Relaxed structures: Fm-3m MgSe(100) on R-3m CaUO4(01-12)

5 cells of MgSe(100) on 3 of CaUO4(01-12), with [011] along [2-1-10]; the film is strained by +0.1% and −2.1% in the plane and +0.8% along its normal. The learned potential PET-MAD placed the film on the substrate, for up to three pairs of terminations. DFT then relaxed up to 6 Å on each side of the interface, with the rest of the substrate held and the rest of the film rigid, and the same atoms of each slab alone.

The interface (18 Ca, 35 Mg, 72 O, 35 Se and 18 U atoms), relaxed in r2SCAN+rVV10:
178
Lattice="3.8572 0 0 0 18.858 0 0 0 50.4" pbc="T T F"
O 1.937 2.618 7.035
O 1.937 8.904 7.035
O 1.937 15.191 7.035
O 3.853 5.2 7.144
O 3.853 11.486 7.144
O 3.853 17.772 7.144
Ca 1.928 0.322 7.914
U 3.85 3.437 7.924
Ca 1.928 6.608 7.914
U 3.85 9.723 7.924
Ca 1.928 12.894 7.914
U 3.85 16.009 7.924
O 0.003 1.591 8.611
O 0.003 7.877 8.611
O 0.003 14.163 8.611
O 1.924 4.394 8.786
O 1.924 10.68 8.786
O 1.924 16.966 8.786
O 3.855 3.753 10.206
O 3.855 10.039 10.206
O 3.855 16.325 10.206
O 1.927 0.228 10.325
O 1.927 6.514 10.325
O 1.927 12.8 10.325
Ca 3.855 1.531 11.047
U 1.925 4.672 11.03
Ca 3.855 7.817 11.047
U 1.925 10.958 11.03
Ca 3.855 14.103 11.047
U 1.925 17.244 11.03
O 1.927 2.833 11.746
O 1.927 9.119 11.746
O 1.927 15.405 11.746
O 0 5.576 11.886
O 0 11.862 11.886
O 0 18.148 11.886
O 1.929 4.998 13.296
O 1.929 11.284 13.296
O 1.929 17.57 13.296
O 0 1.436 13.455
O 0 7.722 13.455
O 0 14.008 13.455
Ca 1.929 2.736 14.153
U 0 5.879 14.153
Ca 1.929 9.022 14.153
U 0 12.165 14.153
Ca 1.929 15.308 14.153
U 0 18.451 14.153
O 0 4.035 14.851
O 0 10.321 14.851
O 0 16.607 14.851
O 1.929 0.473 15.01
O 1.929 6.759 15.01
O 1.929 13.045 15.01
O 0 6.182 16.42
O 0 12.468 16.42
O 0 18.754 16.42
O 1.929 2.619 16.578
O 1.929 8.905 16.578
O 1.929 15.191 16.578
U 1.929 0.776 17.277
Ca 0 3.919 17.277
U 1.929 7.062 17.277
Ca 0 10.205 17.277
U 1.929 13.348 17.277
Ca 0 16.491 17.277
O 1.929 5.219 17.975
O 1.929 11.505 17.975
O 1.929 17.791 17.975
O 0 1.657 18.134
O 0 7.942 18.134
O 0 14.229 18.134
O 1.918 1.079 19.509
O 3.826 3.855 19.65
O 1.922 7.377 19.57
O 1.925 13.629 19.581
O 3.851 10.108 19.717
O 0.015 16.358 19.711
U 3.833 1.992 20.337
Ca 1.903 5.109 20.396
U 3.852 8.272 20.419
Ca 1.916 17.677 20.371
Ca 1.915 11.415 20.457
U 0.012 14.544 20.451
O 3.829 0.123 21.031
O 1.882 2.896 21.17
O 3.84 6.43 21.163
O 3.842 12.731 21.236
O 1.923 9.16 21.274
O 1.965 15.392 21.28
O 3.803 2.319 22.512
O 3.854 8.625 22.692
O 1.778 17.553 22.742
O 0.046 14.99 22.789
O 1.852 4.921 22.96
O 1.808 11.26 22.955
Ca 3.769 0.004 23.349
U 1.835 3.026 23.477
Ca 3.838 6.287 23.508
U 1.874 9.401 23.586
U 1.926 15.822 23.612
Ca 3.842 12.607 23.675
O 1.857 1.176 23.834
O 1.936 7.532 24.05
O 2.019 14.016 24.272
O 3.563 10.206 24.645
O 3.517 16.907 24.579
O 3.566 3.397 24.667
Mg 3.361 17.752 26.586
Se 1.407 0.891 26.726
Mg 3.444 2.915 26.651
Se 1.448 4.925 26.702
Mg 3.382 10.375 26.691
Se 1.35 12.281 26.735
Se 1.424 15.913 26.837
Se 1.437 8.531 26.863
Mg 3.345 6.683 27.135
Mg 3.29 14.105 27.058
Mg 1.392 0.954 29.424
Se 3.328 2.876 29.461
Mg 1.403 4.724 29.511
Se 3.327 17.933 29.523
Mg 1.395 8.583 29.598
Se 3.31 10.428 29.55
Mg 1.375 12.269 29.553
Se 3.318 14.163 29.637
Mg 1.397 16.102 29.589
Se 3.34 6.653 29.671
Se 1.398 0.979 32.315
Mg 3.326 2.865 32.315
Se 1.398 4.75 32.315
Mg 3.326 6.636 32.315
Se 1.398 8.522 32.315
Mg 3.326 10.408 32.315
Se 1.398 12.294 32.315
Mg 3.326 14.179 32.315
Se 1.398 16.065 32.315
Mg 3.326 17.951 32.315
Mg 1.398 0.979 35.063
Se 3.326 2.865 35.063
Mg 1.398 4.75 35.063
Se 3.326 6.636 35.063
Mg 1.398 8.522 35.063
Se 3.326 10.408 35.063
Mg 1.398 12.294 35.063
Se 3.326 14.179 35.063
Mg 1.398 16.065 35.063
Se 3.326 17.951 35.063
Se 1.398 0.979 37.81
Mg 3.326 2.865 37.81
Se 1.398 4.75 37.81
Mg 3.326 6.636 37.81
Se 1.398 8.522 37.81
Mg 3.326 10.408 37.81
Se 1.398 12.294 37.81
Mg 3.326 14.179 37.81
Se 1.398 16.065 37.81
Mg 3.326 17.951 37.81
Se 3.326 2.861 40.515
Se 3.326 6.633 40.515
Se 3.326 10.404 40.515
Se 3.326 14.176 40.515
Se 3.326 17.948 40.515
Mg 1.398 0.978 40.625
Mg 1.398 4.75 40.625
Mg 1.398 8.521 40.625
Mg 1.398 12.293 40.625
Mg 1.398 16.065 40.625
Mg 3.323 2.863 43.156
Mg 3.323 6.635 43.156
Mg 3.323 10.406 43.156
Mg 3.323 14.178 43.156
Mg 3.323 17.95 43.156
Se 1.396 0.975 43.377
Se 1.396 4.746 43.377
Se 1.396 8.518 43.377
Se 1.396 12.29 43.377
Se 1.396 16.061 43.377

The strained slab of Fm-3m MgSe(100) alone (35 Mg and 35 Se atoms), relaxed in r2SCAN+rVV10:
70
Lattice="3.8572 0 0 0 18.858 0 0 0 30.24" pbc="T T F"
Se 1.312 1.008 6.783
Se 1.312 4.78 6.783
Se 1.312 8.552 6.783
Se 1.312 12.323 6.783
Se 1.312 16.095 6.783
Mg 3.24 2.894 7.026
Mg 3.24 6.666 7.026
Mg 3.24 10.438 7.026
Mg 3.24 14.209 7.026
Mg 3.24 17.981 7.026
Mg 1.311 1.009 9.556
Mg 1.311 4.781 9.556
Mg 1.311 8.552 9.556
Mg 1.311 12.324 9.556
Mg 1.311 16.095 9.556
Se 3.24 2.895 9.654
Se 3.24 6.666 9.654
Se 3.24 10.438 9.654
Se 3.24 14.209 9.654
Se 3.24 17.981 9.654
Se 1.312 1.01 12.372
Mg 3.241 2.896 12.372
Se 1.312 4.782 12.372
Mg 3.241 6.667 12.372
Se 1.312 8.553 12.372
Mg 3.241 10.439 12.372
Se 1.312 12.325 12.372
Mg 3.241 14.211 12.372
Se 1.312 16.096 12.372
Mg 3.241 17.982 12.372
Mg 1.312 1.01 15.119
Se 3.241 2.896 15.119
Mg 1.312 4.782 15.119
Se 3.241 6.667 15.119
Mg 1.312 8.553 15.119
Se 3.241 10.439 15.119
Mg 1.312 12.325 15.119
Se 3.241 14.211 15.119
Mg 1.312 16.096 15.119
Se 3.241 17.982 15.119
Se 1.312 1.01 17.866
Mg 3.241 2.896 17.866
Se 1.312 4.782 17.866
Mg 3.241 6.667 17.866
Se 1.312 8.553 17.866
Mg 3.241 10.439 17.866
Se 1.312 12.325 17.866
Mg 3.241 14.211 17.866
Se 1.312 16.096 17.866
Mg 3.241 17.982 17.866
Se 3.241 2.892 20.571
Se 3.241 6.664 20.571
Se 3.241 10.436 20.571
Se 3.241 14.207 20.571
Se 3.241 17.979 20.571
Mg 1.313 1.01 20.682
Mg 1.313 4.781 20.682
Mg 1.313 8.553 20.682
Mg 1.313 12.324 20.682
Mg 1.313 16.096 20.682
Mg 3.238 2.894 23.212
Mg 3.238 6.666 23.212
Mg 3.238 10.438 23.212
Mg 3.238 14.209 23.212
Mg 3.238 17.981 23.212
Se 1.31 1.006 23.433
Se 1.31 4.778 23.433
Se 1.31 8.549 23.433
Se 1.31 12.321 23.433
Se 1.31 16.092 23.433
